Relaxed structures: Fddd TiGe2(111) on C2/c GdNbO4(110)

4 cells of TiGe2(111) on 3 of GdNbO4(110), with [1-10] along [1-1-2]; the film is strained by −0.2% and −3.5% in the plane and +1.1% along its normal. The learned potential PET-MAD placed the film on the substrate, for up to three pairs of terminations. DFT then relaxed up to 6 Å on each side of the interface, with the rest of the substrate held and the rest of the film rigid, and the same atoms of each slab alone.

The strained slab of Fddd TiGe2(111) alone (48 Ge and 24 Ti atoms), relaxed in r2SCAN+rVV10:
72
Lattice="-7.4436 6.1138 0 -7.8414 -6.1138 0 0 0 24" pbc="T T F"
Ge -10.109 -2.328 6.507
Ge -4.327 -0.8 6.507
Ge -13.831 0.729 6.507
Ge -8.049 2.257 6.507
Ge -6.737 -1.614 7.161
Ge -0.955 -0.086 7.161
Ge -10.459 1.443 7.161
Ge -4.677 2.971 7.16
Ti -8.169 -3.663 7.654
Ti -11.891 -0.606 7.653
Ti -6.109 0.922 7.653
Ti -9.831 3.979 7.653
Ti -5.12 -3.593 8.531
Ti -8.842 -0.536 8.531
Ti -3.06 0.992 8.531
Ti -6.782 4.049 8.531
Ge -10.43 -2.608 8.972
Ge -4.648 -1.08 8.972
Ge -14.151 0.449 8.972
Ge -8.37 1.977 8.973
Ge -7.321 -2.541 9.825
Ge -1.54 -1.012 9.825
Ge -11.043 0.516 9.825
Ge -5.261 2.045 9.825
Ge -8.933 -4.605 10.199
Ge -12.655 -1.548 10.199
Ge -6.873 -0.02 10.199
Ge -10.595 3.037 10.199
Ge -9.598 -1.538 11.187
Ge -3.817 -0.01 11.187
Ge -13.32 1.519 11.187
Ge -7.539 3.047 11.187
Ti -5.403 -2.059 11.517
Ti -9.125 0.998 11.518
Ti -3.344 2.526 11.517
Ti -7.065 5.583 11.517
Ti -8.119 -3.613 12.486
Ti -11.841 -0.556 12.486
Ti -6.059 0.972 12.486
Ti -9.781 4.029 12.486
Ge -7.654 -1.072 12.801
Ge -1.872 0.457 12.801
Ge -11.376 1.985 12.801
Ge -5.594 3.514 12.801
Ge -10.343 -2.596 13.804
Ge -4.561 -1.067 13.804
Ge -14.064 0.461 13.804
Ge -8.283 1.989 13.804
Ge -6.186 -3.11 14.163
Ge -9.908 -0.053 14.163
Ge -4.126 1.476 14.163
Ge -7.848 4.533 14.163
Ge -8.865 -4.606 14.999
Ge -12.587 -1.549 14.999
Ge -6.805 -0.021 14.999
Ge -10.527 3.036 14.999
Ti -8.395 -2.074 15.472
Ti -2.613 -0.546 15.472
Ti -12.116 0.983 15.472
Ti -6.335 2.511 15.472
Ti -5.351 -2.011 16.355
Ti -9.073 1.046 16.355
Ti -3.292 2.575 16.355
Ti -7.013 5.631 16.355
Ge -6.778 -4.08 16.803
Ge -10.5 -1.023 16.803
Ge -4.718 0.505 16.803
Ge -8.44 3.562 16.803
Ge -9.191 -4.881 17.473
Ge -12.913 -1.824 17.473
Ge -7.132 -0.296 17.473
Ge -10.854 2.761 17.473
